Relaxed structures from a DFT study of Cl on O's site in amorphous In2O3

They can include metastable forms and reference structures, such as a clean host or a free molecule. Learned potentials proposed many of the starting structures, and made any amorphous part.

A periodic cell (1 Cl, 72 In and 107 O atoms, charge +1), relaxed in r2SCAN:
180
Lattice="13.5936 0 0 0 13.5936 0 0 0 13.5936" pbc="T T T"
O 9.862 4.429 0.026
O 3.633 2.842 0.207
In 10.788 8.9 0.197
O 3.415 11.521 0.196
O 0.085 12.369 0.278
In 11.644 13.003 0.342
In 7.243 10.17 0.523
O 8.292 11.866 0.456
O 12.764 4.692 0.688
O 1.171 6.714 0.668
In 5.69 7.278 0.715
O 4.001 8.545 0.724
In 7.976 4.794 0.949
O 9.606 0.416 0.977
O 12.065 1.476 1.003
O 5.55 0.563 1.132
O 11.894 7.22 1.101
In 4.724 4.384 1.201
O 13.566 9.7 1.498
In 2.328 9.856 1.511
O 2.511 0.182 1.589
In 1.124 4.729 1.597
In 10.963 5.393 1.581
In 0.452 0.927 1.653
O 7.023 8.532 1.789
In 4.326 12.462 1.838
In 10.171 2.173 1.957
O 1.31 2.777 1.978
O 6.251 5.642 2.032
O 8.233 2.974 2.096
O 9.161 6.282 2.111
O 10.319 9.509 2.139
O 3.096 5.193 2.165
O 5.933 10.995 2.153
In 3.258 1.998 2.319
In 0.04 7.661 2.252
In 9.119 12.31 2.264
O 11.249 12.208 2.356
In 6.679 1.682 2.523
O 5.059 2.934 2.85
O 11.064 3.821 2.922
In 8.908 8.159 2.924
In 12.136 10.293 2.919
O 3.065 11.055 2.994
O 1.941 8.37 3.118
O 0.616 5.89 3.341
O 7.863 0.118 3.361
In 5.749 9.19 3.452
O 13.528 0.702 3.612
In 2.908 6.54 3.704
O 8.331 10.927 3.671
O 4.763 7.387 3.849
O 4.766 13.209 3.792
O 10.466 1.341 4.048
O 12.802 8.513 4.044
In 6.543 12.126 3.995
In 6.437 6.041 4.065
In 11.859 13.232 4.102
O 2.765 2.248 4.319
O 7.347 7.988 4.366
O 12.89 11.402 4.557
In 11.346 3.14 4.82
O 9.96 8.585 4.843
In 3.527 11.841 4.881
In 1.117 8.967 4.965
O 5.428 10.542 4.995
O 8.259 5.555 5.104
In 1.056 1.598 5.157
In 8.856 0.512 5.279
O 13.354 3.328 5.263
O 2.761 4.996 5.277
In 0.635 5.17 5.283
O 10.244 12.424 5.344
In 4.156 3.243 5.444
O 5.704 4.598 5.372
In 9.335 10.512 5.451
O 7.438 2.012 5.629
O 1.885 13.141 5.617
In 11.683 7.974 5.834
O 1.818 7.26 5.966
O 2.171 10.438 5.971
O 7.183 12.673 6.012
In 8.502 7.383 6.148
In 7.545 4.009 6.221
In 0.482 11.713 6.242
Cl 12.473 0.675 6.379
O 4.511 1.406 6.373
O 12.84 6.231 6.42
O 10.382 3.763 6.52
O 13.191 9.223 6.684
O 7.947 9.513 6.741
In 6.308 0.79 6.979
In 6.224 10.938 6.985
O 4.328 12.073 6.951
In 3.219 5.831 7.194
O 10.353 7.043 7.193
In 3.005 0.267 7.326
O 1.511 1.806 7.264
O 9.358 0.548 7.378
O 10.499 10.495 7.36
O 4.024 3.975 7.542
In 10.931 12.638 7.455
In 11.466 5.219 7.748
In 0.565 7.593 7.728
O 7.433 6.727 7.824
In 3.196 10.457 7.964
O 12.949 11.817 7.978
In 9.763 2.583 8.241
O 7.764 3.562 8.242
O 5.123 9.65 8.217
O 4.168 6.983 8.556
In 8.896 9.79 8.613
O 2.198 12.246 8.638
O 11.647 1.875 8.668
In 0.128 2.271 8.732
O 13.151 4.302 8.708
O 1.662 6.091 8.694
O 1.803 9.107 8.728
In 12.238 9.941 8.699
O 7.513 11.454 8.703
In 5.981 7.822 8.884
O 6.729 0.771 8.971
O 12.563 7.913 9.048
O 3.878 0.915 9.104
In 3.839 2.949 9.254
O 10.153 4.561 9.253
In 8.203 5.461 9.329
In 8.482 13.261 9.311
O 10.559 12.619 9.492
In 2.659 7.617 9.904
In 0.456 12.375 9.867
O 7.479 8.999 9.975
O 10.446 9.553 10.02
O 9.2 1.533 10.098
O 1.945 3.164 10.124
O 13.483 0.721 10.2
In 7.217 2.365 10.303
In 0.634 4.983 10.356
O 6.562 6.469 10.442
In 3.544 13.017 10.421
In 11.334 1.024 10.533
In 11.297 7.582 10.625
In 6.684 10.86 10.677
O 12.8 10.901 10.692
O 5.246 3.235 10.821
O 4.696 11.37 10.763
O 9.471 6.639 10.882
O 8.022 4.166 11.079
In 10.604 11.337 11.235
O 8.406 12.013 11.188
O 12.144 5.694 11.277
O 1.394 6.71 11.417
O 3.871 8.262 11.395
O 1.896 12.072 11.374
In 10.21 4.493 11.492
O 11.429 2.786 11.678
In 7.882 7.769 11.71
In 6.058 4.988 11.865
O 7.011 1.04 11.997
O 3.525 0.777 12.076
O 10.676 13.349 12.111
In 2.252 2.586 12.195
O 12.3 8.4 12.325
O 0.842 4.145 12.375
O 6.146 9.71 12.438
In 3.96 10.097 12.36
In 13.494 10.339 12.79
In 8.549 13.511 12.765
In 13.193 6.457 12.904
In 5.3 1.72 12.966
In 2.786 7.275 12.994
O 8.881 9.036 13.023
O 1.793 9.438 13.05
O 0.799 1.363 13.09
In 12.838 2.902 13.13
O 7.21 6.384 13.145
O 4.442 5.875 13.157
O 11.388 10.888 13.172
In 2.003 13.086 13.174
O 6.32 3.643 13.546

A periodic cell (1 Cl, 72 In and 107 O atoms, charge +1), relaxed in HSE06:
180
Lattice="13.5936 0 0 0 13.5936 0 0 0 13.5936" pbc="T T T"
O 3.642 2.846 0.188
In 10.789 8.9 0.199
O 3.413 11.535 0.198
O 0.075 12.355 0.241
In 11.649 12.995 0.341
In 7.247 10.163 0.543
O 8.288 11.86 0.474
O 12.776 4.675 0.69
O 1.167 6.71 0.664
In 5.694 7.274 0.72
O 3.998 8.53 0.732
In 7.979 4.799 0.928
O 9.612 0.403 0.979
O 12.071 1.466 0.999
O 5.573 0.525 1.108
O 11.901 7.201 1.097
In 4.727 4.386 1.175
O 13.556 9.693 1.522
In 2.326 9.844 1.521
O 2.509 0.204 1.59
In 1.124 4.739 1.608
In 10.964 5.376 1.561
In 0.458 0.966 1.662
O 7.028 8.524 1.798
In 4.324 12.451 1.839
In 10.175 2.145 1.97
O 1.331 2.795 1.988
O 8.246 2.953 2.032
O 6.254 5.636 2.027
O 9.173 6.254 2.127
O 10.334 9.465 2.149
O 3.103 5.195 2.152
In 0.038 7.66 2.25
O 5.932 10.979 2.173
In 3.261 2.01 2.33
In 9.113 12.32 2.271
O 11.238 12.195 2.355
In 6.696 1.671 2.46
O 5.077 2.907 2.763
O 11.053 3.803 2.908
In 8.921 8.123 2.927
In 12.13 10.28 2.927
O 3.041 11.064 2.981
O 1.94 8.356 3.134
O 0.626 5.895 3.342
O 7.849 0.126 3.362
In 5.784 9.177 3.471
O 13.525 0.697 3.609
In 2.928 6.537 3.685
O 8.34 10.96 3.691
O 4.753 13.176 3.789
O 4.777 7.383 3.854
O 10.468 1.33 4.047
O 12.807 8.497 4.046
In 6.537 12.125 3.999
In 6.428 6.025 4.062
In 11.855 13.222 4.093
O 2.777 2.259 4.335
O 7.366 7.966 4.364
O 12.871 11.401 4.552
In 11.373 3.124 4.799
O 9.964 8.59 4.856
In 3.516 11.82 4.871
In 1.109 8.937 4.978
O 5.437 10.533 4.992
O 8.215 5.55 5.132
In 1.065 1.583 5.151
O 13.377 3.324 5.223
In 8.854 0.497 5.28
O 5.687 4.551 5.338
O 2.754 5.034 5.291
In 0.64 5.169 5.274
O 10.242 12.423 5.35
In 4.106 3.256 5.519
In 9.34 10.509 5.46
O 1.884 13.131 5.62
O 7.461 1.998 5.658
In 11.689 7.94 5.821
O 1.817 7.276 6.016
O 2.139 10.433 5.955
O 7.154 12.679 6.016
In 7.508 3.992 6.21
In 8.508 7.378 6.154
In 0.47 11.715 6.22
Cl 12.463 0.673 6.362
O 4.508 1.422 6.428
O 12.863 6.212 6.428
O 10.446 3.734 6.508
O 13.166 9.203 6.677
O 7.955 9.53 6.75
O 4.303 12.05 6.93
In 6.313 0.794 6.981
In 6.212 10.935 6.984
O 10.369 6.987 7.139
In 3.184 5.862 7.224
In 2.999 0.248 7.334
O 1.487 1.771 7.26
O 9.357 0.541 7.373
O 10.474 10.524 7.382
In 10.928 12.653 7.458
O 3.963 3.997 7.565
In 11.486 5.186 7.733
O 7.457 6.773 7.849
In 0.549 7.612 7.75
In 3.183 10.45 7.945
O 12.948 11.815 7.957
In 9.761 2.584 8.223
O 7.792 3.593 8.215
O 5.107 9.635 8.185
O 4.172 6.97 8.591
In 8.869 9.826 8.632
O 2.2 12.231 8.643
O 11.633 1.87 8.663
In 0.109 2.254 8.718
O 13.164 4.28 8.731
O 1.643 6.116 8.715
O 1.822 9.096 8.726
In 12.203 9.963 8.685
O 7.485 11.47 8.716
In 5.98 7.83 8.892
O 6.746 0.806 8.964
O 12.544 7.955 9.048
O 3.853 0.907 9.113
O 10.165 4.566 9.237
In 3.855 2.936 9.263
In 8.22 5.469 9.314
In 8.476 13.271 9.308
O 10.548 12.633 9.489
In 2.659 7.624 9.919
In 0.458 12.378 9.859
O 7.46 9.022 9.998
O 10.429 9.576 10.023
O 9.2 1.539 10.077
O 1.986 3.172 10.148
O 13.46 0.713 10.174
In 7.237 2.371 10.326
In 0.659 4.969 10.362
O 6.584 6.478 10.441
In 3.542 13.019 10.437
In 11.32 1.037 10.529
In 11.311 7.603 10.631
In 6.684 10.879 10.707
O 12.8 10.913 10.68
O 5.282 3.257 10.783
O 4.702 11.388 10.783
O 9.49 6.659 10.854
O 8.04 4.181 11.056
In 10.623 11.357 11.223
O 8.403 12.03 11.186
O 12.151 5.715 11.279
O 1.414 6.695 11.429
O 3.837 8.296 11.415
O 1.886 12.119 11.373
In 10.226 4.509 11.469
O 11.418 2.788 11.686
In 7.91 7.758 11.702
In 6.071 4.998 11.85
O 7.034 1.061 12.023
O 3.533 0.783 12.081
O 10.679 13.353 12.114
In 2.254 2.585 12.203
O 12.296 8.401 12.338
O 0.825 4.122 12.356
In 3.972 10.113 12.38
O 6.137 9.763 12.469
In 13.487 10.347 12.797
In 8.55 13.493 12.774
In 13.194 6.453 12.905
In 5.301 1.709 12.973
In 2.789 7.281 13.001
O 8.877 9.007 13.045
O 0.804 1.372 13.107
In 12.835 2.899 13.119
O 7.204 6.397 13.139
O 1.779 9.457 13.08
O 4.452 5.889 13.152
O 11.381 10.883 13.159
In 1.997 13.091 13.186
O 6.32 3.658 13.52
O 9.855 4.497 13.579

A periodic cell (1 Cl, 72 In and 107 O atoms, charge -1), relaxed in r2SCAN:
180
Lattice="13.5936 0 0 0 13.5936 0 0 0 13.5936" pbc="T T T"
O 3.674 2.905 0.128
O 6.399 3.576 0.118
O 3.438 11.438 0.148
O 0.164 12.143 0.071
O 10.008 4.16 0.203
In 10.871 8.761 0.186
In 11.797 12.766 0.29
O 1.264 6.57 0.648
O 4.052 8.54 0.634
In 7.501 10.204 0.628
O 8.553 11.935 0.591
O 12.833 4.543 0.839
In 5.762 7.333 0.778
In 8.06 4.836 0.938
O 8.727 0.991 0.999
O 11.953 1.319 0.966
O 12.027 7.096 1.032
O 5.32 0.707 1.152
In 4.724 4.413 1.27
O 0.014 9.634 1.446
O 2.45 0.048 1.489
In 2.311 9.77 1.461
In 0.463 0.949 1.611
O 9.245 6.374 1.744
O 1.474 2.716 1.766
In 1.205 4.689 1.77
In 11.097 5.381 1.832
O 7.131 8.55 1.843
In 4.317 12.347 1.809
In 10.123 2.329 1.862
O 6.292 5.667 2.031
In 3.426 1.787 2.115
O 10.432 9.342 2.13
O 6.026 11.039 2.148
In 6.851 1.866 2.183
In 0.111 7.589 2.237
O 11.219 12.197 2.236
O 3.169 5.149 2.406
In 9.073 12.819 2.399
O 8.28 3.363 2.501
O 5.088 2.93 2.892
In 12.152 10.292 2.854
O 3.046 10.963 2.95
O 11.036 3.725 3.13
In 9.268 7.91 3.117
O 1.997 8.278 3.068
O 7.511 0.355 3.487
O 13.571 0.577 3.522
O 10.081 0.879 3.536
O 0.62 5.831 3.455
In 5.915 9.18 3.484
O 4.813 7.421 3.812
O 8.426 11.29 3.78
O 4.622 13.146 3.753
O 10.73 6.363 4.036
In 2.912 6.5 3.975
O 12.897 8.549 3.961
In 6.486 12.208 4.027
In 11.771 13.307 4.015
O 2.744 2.001 4.085
In 6.43 6.026 4.052
O 7.512 7.842 4.384
O 12.743 11.455 4.5
In 9.899 4.509 4.675
In 3.459 11.792 4.833
In 1.173 8.898 4.919
In 4.18 3.148 4.95
O 10.02 8.815 4.967
O 5.481 10.53 4.987
In 1.029 1.551 5.073
In 0.431 4.552 5.193
In 8.729 0.673 5.289
O 8.085 5.336 5.334
O 2.679 4.752 5.424
O 5.373 4.822 5.362
In 11.698 7.637 5.503
In 9.448 10.71 5.521
O 10.296 12.651 5.525
O 1.803 13.114 5.589
O 7.377 2.261 5.915
O 2.111 7.325 5.916
O 2.135 10.436 5.919
Cl 12.171 1.329 5.953
In 0.395 11.644 6.123
O 7.078 12.79 6.07
In 8.531 7.444 6.228
O 4.408 1.588 6.373
O 12.988 6.091 6.402
O 10.462 3.843 6.559
O 13.183 9.145 6.598
In 6.807 4.202 6.744
O 7.959 9.568 6.758
O 4.285 12.073 6.882
In 6.203 0.892 7.026
In 6.219 10.979 6.986
O 10.385 6.975 7.115
O 1.411 1.729 7.215
In 3.372 5.626 7.19
In 2.966 0.256 7.265
O 9.217 0.664 7.406
O 10.478 10.702 7.46
In 11.039 13.036 7.534
In 0.614 7.493 7.591
In 11.53 5.236 7.776
O 7.371 6.603 7.797
O 4.739 4.125 7.852
In 3.172 10.407 7.892
O 12.935 11.96 7.865
In 9.717 2.643 8.18
O 5.117 9.662 8.199
O 7.737 3.631 8.499
O 4.175 6.997 8.468
In 12.199 9.897 8.51
O 11.523 1.536 8.561
In 13.56 2.101 8.617
O 1.717 5.982 8.611
In 8.902 9.893 8.62
O 2.225 12.211 8.605
O 1.799 9.038 8.659
O 7.463 11.502 8.739
O 13.118 4.125 8.757
In 5.972 7.809 8.899
O 6.679 0.849 9.017
O 3.88 0.879 9.042
O 12.59 7.844 8.967
In 4.038 2.905 9.31
O 10.211 4.529 9.299
In 8.431 13.306 9.303
In 8.29 5.513 9.446
O 10.519 12.654 9.555
In 2.673 7.563 9.835
In 0.456 12.324 9.794
O 7.473 9 9.949
O 10.447 9.497 9.992
O 9.212 1.548 10.127
O 13.447 0.671 10.18
O 2.186 3.217 10.181
In 0.75 4.871 10.267
In 7.291 2.407 10.379
In 3.558 12.964 10.368
O 6.592 6.463 10.471
O 12.803 10.82 10.535
In 11.279 0.947 10.586
In 11.37 7.555 10.594
In 6.714 10.857 10.721
O 4.738 11.357 10.837
O 9.493 6.677 10.904
O 5.334 3.197 10.992
In 10.587 11.273 11.21
O 8.418 11.996 11.219
O 8.101 4.193 11.254
O 12.095 5.643 11.313
O 3.942 8.201 11.316
O 1.903 12.023 11.286
O 1.471 6.602 11.356
O 11.458 2.725 11.638
In 10.258 4.441 11.581
In 7.9 7.829 11.732
O 6.947 0.954 11.943
O 3.481 0.754 12.023
In 6.109 4.996 11.952
In 2.204 2.568 12.221
O 10.639 13.31 12.245
O 0.71 4.078 12.277
O 12.402 8.292 12.295
In 4.089 9.987 12.393
O 6.304 9.71 12.53
In 13.55 10.18 12.636
In 8.518 13.511 12.785
In 5.266 1.738 12.854
In 13.263 6.253 12.909
In 2.83 7.222 12.939
O 8.993 9.077 12.98
O 1.847 9.311 12.978
O 0.732 1.284 13.052
O 11.453 10.749 13.068
In 2.016 12.996 13.099
In 12.78 2.839 13.171
O 4.5 5.856 13.218
O 7.236 6.411 13.152

A periodic cell (1 Cl, 72 In and 107 O atoms, charge -1), relaxed in HSE06:
180
Lattice="13.5936 0 0 0 13.5936 0 0 0 13.5936" pbc="T T T"
O 0.148 12.144 0.036
O 3.676 2.903 0.132
O 6.358 3.627 0.057
O 9.966 4.24 0.149
O 3.431 11.46 0.145
In 10.863 8.793 0.195
In 11.801 12.786 0.284
O 1.225 6.586 0.635
O 4.025 8.538 0.631
In 7.457 10.181 0.641
O 8.511 11.897 0.593
O 12.829 4.536 0.82
In 5.733 7.319 0.76
In 8.022 4.822 0.922
O 8.815 0.9 1.002
O 11.966 1.327 0.969
O 11.991 7.089 1.041
O 5.319 0.704 1.142
In 4.704 4.422 1.254
O 2.429 0.072 1.489
O -0.001 9.626 1.463
In 2.296 9.757 1.472
In 0.459 1 1.629
O 1.477 2.752 1.77
In 1.196 4.717 1.771
In 11.056 5.345 1.753
O 7.051 8.538 1.834
In 4.305 12.337 1.811
In 10.092 2.278 1.907
O 9.186 6.28 1.893
O 6.261 5.662 2.025
In 3.407 1.8 2.11
In 6.797 1.81 2.227
O 10.456 9.318 2.158
O 6.005 11.033 2.165
O 11.228 12.194 2.226
In 0.08 7.583 2.253
O 8.221 3.278 2.389
O 3.158 5.194 2.376
In 9.076 12.773 2.39
O 5.06 2.921 2.869
In 12.165 10.296 2.863
O 3.004 10.983 2.939
O 10.956 3.742 3.101
O 1.98 8.276 3.077
In 9.357 7.867 3.171
O 7.518 0.313 3.482
O 13.546 0.636 3.532
O 0.617 5.832 3.456
In 5.935 9.145 3.511
O 10.078 0.85 3.565
O 4.628 13.117 3.745
O 8.43 11.28 3.791
O 4.838 7.4 3.884
In 6.473 6.016 4.035
In 2.926 6.517 3.974
O 12.899 8.562 3.973
In 6.482 12.175 4.02
In 11.775 13.301 4.005
O 2.746 2.012 4.085
O 10.809 6.386 4.071
O 7.559 7.821 4.379
O 12.768 11.474 4.486
In 9.99 4.576 4.722
In 3.446 11.795 4.82
In 1.159 8.895 4.931
In 4.176 3.142 4.956
O 10.037 8.806 5.014
O 5.494 10.508 4.985
In 1.025 1.605 5.076
In 0.461 4.556 5.198
In 8.733 0.613 5.292
O 5.463 4.735 5.297
O 8.13 5.325 5.337
O 2.736 4.79 5.425
In 9.435 10.69 5.532
O 10.294 12.608 5.519
In 11.732 7.644 5.551
O 1.819 13.146 5.576
O 7.403 2.199 5.906
O 2.096 7.334 5.914
O 2.093 10.457 5.905
Cl 12.202 1.205 6.011
In 0.405 11.716 6.104
O 7.06 12.77 6.07
In 8.556 7.448 6.242
O 4.42 1.565 6.359
O 13.01 6.066 6.436
O 10.527 3.814 6.557
O 13.159 9.089 6.608
In 6.856 4.132 6.681
O 7.968 9.579 6.776
O 4.264 12.054 6.857
In 6.204 0.87 7.017
In 6.207 10.967 6.984
O 10.404 6.923 7.102
O 1.403 1.716 7.227
In 3.379 5.625 7.217
In 2.966 0.26 7.263
O 9.237 0.639 7.399
O 10.468 10.697 7.48
In 11.022 12.984 7.528
In 0.617 7.487 7.608
O 4.727 4.1 7.81
In 11.557 5.207 7.795
O 7.414 6.676 7.821
O 12.936 11.932 7.847
In 3.158 10.416 7.871
In 9.716 2.639 8.167
O 5.098 9.655 8.173
O 7.76 3.65 8.454
O 4.2 6.973 8.501
In 12.196 9.897 8.505
O 11.509 1.579 8.572
In 13.529 2.099 8.59
O 1.738 5.992 8.61
O 1.827 9.023 8.64
In 8.883 9.917 8.645
O 2.221 12.212 8.596
O 7.448 11.514 8.744
O 13.151 4.122 8.805
In 5.983 7.826 8.896
O 3.878 0.879 9.037
O 6.697 0.877 8.998
O 12.597 7.874 8.995
In 4.083 2.898 9.303
O 10.214 4.529 9.288
In 8.428 13.315 9.293
In 8.296 5.523 9.421
O 10.518 12.674 9.546
In 2.691 7.574 9.834
In 0.46 12.337 9.783
O 7.453 9.03 9.972
O 10.437 9.526 10.001
O 13.424 0.67 10.143
O 9.206 1.551 10.101
O 2.285 3.263 10.228
In 0.831 4.857 10.267
In 7.311 2.413 10.387
In 3.563 12.987 10.38
O 6.596 6.474 10.464
O 12.811 10.838 10.526
In 11.267 0.966 10.574
In 11.363 7.578 10.603
In 6.709 10.882 10.74
O 9.481 6.717 10.842
O 4.74 11.385 10.845
O 5.369 3.201 10.965
O 8.108 4.212 11.213
In 10.619 11.301 11.19
O 8.421 12.011 11.204
O 1.483 6.604 11.345
O 3.9 8.243 11.333
O 1.9 12.092 11.276
O 12.039 5.676 11.355
In 10.252 4.448 11.563
O 11.425 2.716 11.664
In 7.91 7.819 11.722
In 6.104 5.014 11.931
O 3.497 0.772 12.031
O 6.98 0.983 11.974
In 2.217 2.575 12.233
O 10.651 13.308 12.231
O 0.702 4.063 12.251
O 12.381 8.309 12.311
In 4.089 10.011 12.407
O 6.28 9.758 12.537
In 13.531 10.186 12.646
In 8.523 13.477 12.792
In 5.279 1.754 12.855
In 13.234 6.26 12.911
In 2.806 7.245 12.938
O 8.964 9.021 13.034
O 1.821 9.338 12.999
O 0.742 1.305 13.066
O 7.222 6.422 13.144
O 11.436 10.761 13.06
In 2.005 13.01 13.108
In 12.781 2.84 13.152
O 4.479 5.875 13.201

A periodic cell (72 In and 108 O atoms), relaxed in r2SCAN:
180
Lattice="13.5936 0 0 0 13.5936 0 0 0 13.5936" pbc="T T T"
O 3.619 2.894 0.148
O 9.994 4.252 0.11
In 11.095 8.916 0.163
In 11.751 12.862 0.33
O 3.299 11.44 0.408
O 1.258 6.568 0.628
O 8.594 11.912 0.6
In 5.817 7.377 0.688
O 4.07 8.566 0.679
In 7.275 10.409 0.737
O 12.777 4.575 0.788
O 5.676 0.496 0.935
In 8.076 4.888 0.887
O 12.086 7.162 0.949
O 11.859 1.449 0.994
O 0.097 12.659 1.029
O 8.764 0.976 1.058
In 4.798 4.406 1.186
O 0.122 9.64 1.401
In 2.318 9.776 1.499
In 1.15 4.686 1.646
O 2.578 0.238 1.733
O 9.239 6.495 1.66
In 0.266 1.022 1.828
In 11.079 5.478 1.784
O 7.108 8.643 1.777
In 4.397 12.626 1.789
In 10.095 2.418 1.918
O 6.311 5.716 1.964
O 10.661 9.404 2.128
In 6.881 1.778 2.18
O 1.272 2.75 2.168
O 5.866 11.075 2.219
O 3.143 4.95 2.332
In 0.099 7.608 2.257
O 11.168 12.261 2.283
In 3.258 2.107 2.354
O 8.204 3.371 2.372
In 9.077 12.831 2.437
O 5.145 2.861 2.659
O 2.141 8.008 2.838
In 12.385 10.459 2.799
O 10.997 3.866 3.091
In 9.402 7.993 3.07
O 0.558 5.79 3.365
O 2.528 10.633 3.427
O 7.542 0.287 3.518
In 5.943 9.084 3.526
O 10.101 0.976 3.556
O 8.4 11.211 3.73
O 11.019 6.565 3.797
O 4.567 13.033 3.843
O 13.297 1.017 3.872
In 2.98 6.332 3.881
O 4.863 7.296 3.885
In 6.509 5.94 4.013
O 13.235 8.764 4.028
In 6.48 12.163 4.085
In 11.708 13.349 4.074
O 7.581 7.858 4.275
O 2.838 2.125 4.408
O 12.815 11.615 4.469
In 1.731 9.037 4.618
In 10.391 4.699 4.914
O 10.06 8.894 5.019
O 5.378 10.424 4.999
In 3.459 11.708 4.99
O 8.271 5.429 5.143
In 1.207 1.252 5.188
In 0.305 4.937 5.217
In 8.822 0.996 5.284
O 5.589 4.604 5.361
O 2.436 4.793 5.402
In 11.839 7.819 5.362
In 9.35 10.808 5.534
In 4.11 3.156 5.64
O 10.321 12.786 5.552
O 6.945 1.907 5.688
O 1.791 12.919 5.768
O 2.315 7.441 5.875
O 9.468 3.033 6.011
O 12.2 4.106 5.99
In 8.607 7.462 6.116
O 7.064 12.51 6.108
In 7.389 3.846 6.243
O 2.146 10.335 6.211
In 0.29 11.377 6.205
O 13.229 6.553 6.362
O 10.463 6.49 6.534
O 4.309 1.371 6.737
O 7.929 9.556 6.722
O 13.032 9.418 6.76
In 6.158 10.816 7.002
In 6.159 0.563 7.051
O 4.272 12.013 7.059
O 1.238 1.588 7.236
In 3.112 5.823 7.18
In 2.856 0.101 7.53
O 9.024 0.559 7.453
O 10.297 10.799 7.476
O 3.973 3.983 7.614
In 0.678 7.852 7.605
In 10.885 12.995 7.609
In 11.852 5.439 7.779
O 12.836 12.11 7.848
O 7.684 6.94 7.902
In 9.714 2.589 8.107
In 3.193 10.403 8.108
O 11.503 1.414 8.269
O 7.664 3.62 8.322
O 5.109 9.578 8.32
In 11.986 9.932 8.521
In 13.443 2.122 8.642
O 1.579 6.172 8.633
O 4.231 6.828 8.58
In 8.761 9.857 8.635
O 12.325 7.613 8.742
O 13.195 4.139 8.8
O 7.337 11.459 8.805
O 10.273 4.52 8.949
In 6.005 7.751 8.939
O 1.836 9.059 8.89
O 2.147 12.126 8.895
O 6.557 0.783 9.052
In 3.913 2.835 9.269
In 8.336 5.457 9.281
O 3.551 0.826 9.353
In 8.325 13.267 9.375
O 10.439 12.576 9.692
In 0.247 12.361 9.79
In 2.757 7.501 9.919
O 9.191 1.563 10.033
O 10.383 9.489 9.951
O 7.418 9.031 10.077
O 13.285 0.704 10.218
O 2.108 3.208 10.234
In 7.226 2.425 10.255
In 0.767 4.894 10.32
O 12.947 10.581 10.283
O 6.687 6.407 10.398
In 11.144 0.879 10.591
In 11.392 7.535 10.566
In 6.529 10.859 10.735
In 3.261 12.886 10.66
O 9.561 6.579 10.829
O 5.277 3.229 10.861
O 4.501 11.279 10.897
O 8.149 4.167 11.081
O 12.133 5.616 11.263
O 8.214 12.039 11.297
O 1.502 6.593 11.402
O 4.023 8.162 11.389
O 11.442 2.718 11.529
In 10.249 4.454 11.534
In 10.218 11.128 11.453
In 8.097 7.833 11.693
O 1.397 12.028 11.654
O 6.929 1.056 11.888
In 6.142 5.019 11.853
In 2.165 2.542 12.239
O 12.498 8.299 12.18
In 0.139 10.093 12.202
O 3.371 0.636 12.261
O 10.502 13.289 12.323
O 0.711 4.097 12.353
In 4.037 9.963 12.519
O 9.344 9.296 12.635
O 6.236 9.854 12.62
In 5.24 1.759 12.86
In 13.269 6.251 12.885
O 1.922 9.306 12.917
O 11.799 10.883 12.943
In 8.375 13.568 12.868
In 2.86 7.192 12.988
In 12.702 2.859 13.137
O 7.301 6.496 13.066
O 0.703 1.376 13.196
O 4.553 5.889 13.197
In 1.847 13.063 13.446
O 6.406 3.661 13.519
